Relaxed structures: Fm-3m CsH(100) on P-3m1 HfS2(0001)

3 cells of CsH(100) on 5 of HfS2(0001), with [001] along [1-100]; the film is strained by −0.4% and −4.2% in the plane and +0.1% along its normal. The learned potential PET-MAD placed the film on the substrate, for up to three pairs of terminations. DFT then relaxed up to 6 Å on each side of the interface, with the rest of the substrate held and the rest of the film rigid, and the same atoms of each slab alone.

The interface (18 Cs, 18 H, 20 Hf and 40 S atoms), relaxed in r2SCAN+rVV10:
96
Lattice="0 6.287 0 -9.0746 -3.1435 0 0 0 53.76" pbc="T T F"
S -7.261 -2.104 6.83
S -5.446 1.04 6.83
S -1.817 1.04 6.83
S -3.631 4.183 6.83
S -0.002 4.183 6.83
Hf -7.265 -0.014 8.266
Hf -3.635 -0.014 8.266
Hf -5.45 3.13 8.266
Hf -1.82 3.13 8.266
Hf -0.005 6.273 8.266
S -5.448 -1.055 9.7
S -7.263 2.088 9.7
S -3.633 2.088 9.7
S -0.003 2.088 9.7
S -1.818 5.232 9.7
S -7.26 -2.096 12.711
S -5.445 1.048 12.711
S -1.815 1.048 12.711
S -3.63 4.191 12.711
S 0 4.191 12.711
Hf -7.26 0 14.147
Hf -3.63 0 14.147
Hf 0 0 14.147
Hf -5.445 3.144 14.147
Hf -1.815 3.143 14.147
S -5.445 -1.048 15.583
S -7.26 2.096 15.583
S -3.63 2.096 15.583
S 0 2.096 15.583
S -1.815 5.239 15.583
S -7.26 -2.096 18.596
S -5.445 1.048 18.596
S -1.815 1.048 18.596
S -3.63 4.191 18.596
S 0 4.191 18.596
Hf -7.26 0 20.032
Hf -3.63 0 20.032
Hf 0 0 20.032
Hf -5.445 3.144 20.032
Hf -1.815 3.143 20.032
S -5.445 -1.048 21.468
S -7.26 2.096 21.468
S -3.63 2.096 21.468
S 0 2.096 21.468
S -1.815 5.239 21.468
S -7.261 -2.073 24.493
S -5.438 1.07 24.493
S -1.812 1.073 24.501
S -3.624 4.216 24.497
S 0 4.216 24.497
Hf -9.07 -3.116 25.931
Hf -7.256 0.031 25.918
Hf -3.624 0.028 25.93
Hf -5.439 3.174 25.917
Hf -1.81 3.169 25.93
S -9.065 -1.018 27.398
S -5.446 -1.01 27.385
S -7.245 2.133 27.386
S -3.627 2.126 27.397
S -1.809 5.261 27.392
Cs -1.844 0.731 30.547
Cs -7.904 0.635 30.614
Cs -4.862 3.771 30.618
H -7.9 -2.494 31.037
H -4.869 0.645 31.036
H -1.847 3.856 31.042
Cs -7.871 -2.393 34.039
Cs -4.84 0.748 34.039
Cs -1.818 3.919 34.038
H -7.866 0.748 34.102
H -1.818 0.774 34.102
H -4.845 3.889 34.102
H -7.865 -2.377 37.232
Cs -7.865 0.767 37.232
H -4.84 0.767 37.232
Cs -1.815 0.767 37.232
Cs -4.84 3.91 37.232
H -1.815 3.91 37.232
Cs -7.865 -2.377 40.392
H -7.865 0.767 40.392
Cs -4.84 0.767 40.392
H -1.815 0.767 40.392
H -4.84 3.91 40.392
Cs -1.815 3.91 40.392
H -7.864 -2.377 43.593
Cs -7.855 0.775 43.56
H -4.84 0.767 43.593
Cs -1.805 0.776 43.56
Cs -4.83 3.919 43.56
H -1.815 3.91 43.593
H -7.875 0.754 46.624
H -1.826 0.754 46.624
H -4.851 3.898 46.624
Cs -7.867 -2.38 46.728
Cs -4.842 0.764 46.728
Cs -1.817 3.908 46.728

The strained slab of Fm-3m CsH(100) alone (18 Cs and 18 H atoms), relaxed in r2SCAN+rVV10:
36
Lattice="0 6.287 0 -9.0746 -3.1435 0 0 0 30.24" pbc="T T F"
Cs -7.852 0.797 7.203
Cs -1.8 0.81 7.178
Cs -4.828 3.974 7.217
H -7.863 -2.371 7.311
H -4.84 0.817 7.326
H -1.814 3.941 7.31
H -7.856 0.825 10.347
H -1.801 0.81 10.325
Cs -7.843 -2.321 10.393
Cs -4.813 0.842 10.397
H -4.833 3.986 10.351
Cs -1.8 3.97 10.389
H -7.848 -2.327 13.566
Cs -7.848 0.817 13.566
H -4.824 0.817 13.566
Cs -1.799 0.817 13.566
Cs -4.824 3.96 13.566
H -1.799 3.96 13.566
Cs -7.848 -2.327 16.725
H -7.848 0.817 16.725
Cs -4.824 0.817 16.725
H -1.799 0.817 16.725
H -4.824 3.96 16.725
Cs -1.799 3.96 16.725
H -7.848 -2.327 19.926
Cs -7.838 0.826 19.894
H -4.823 0.817 19.926
Cs -1.788 0.826 19.894
Cs -4.813 3.969 19.894
H -1.798 3.96 19.926
H -7.859 0.805 22.957
H -1.809 0.805 22.957
H -4.834 3.948 22.957
Cs -7.85 -2.329 23.062
Cs -4.825 0.814 23.062
Cs -1.801 3.958 23.062
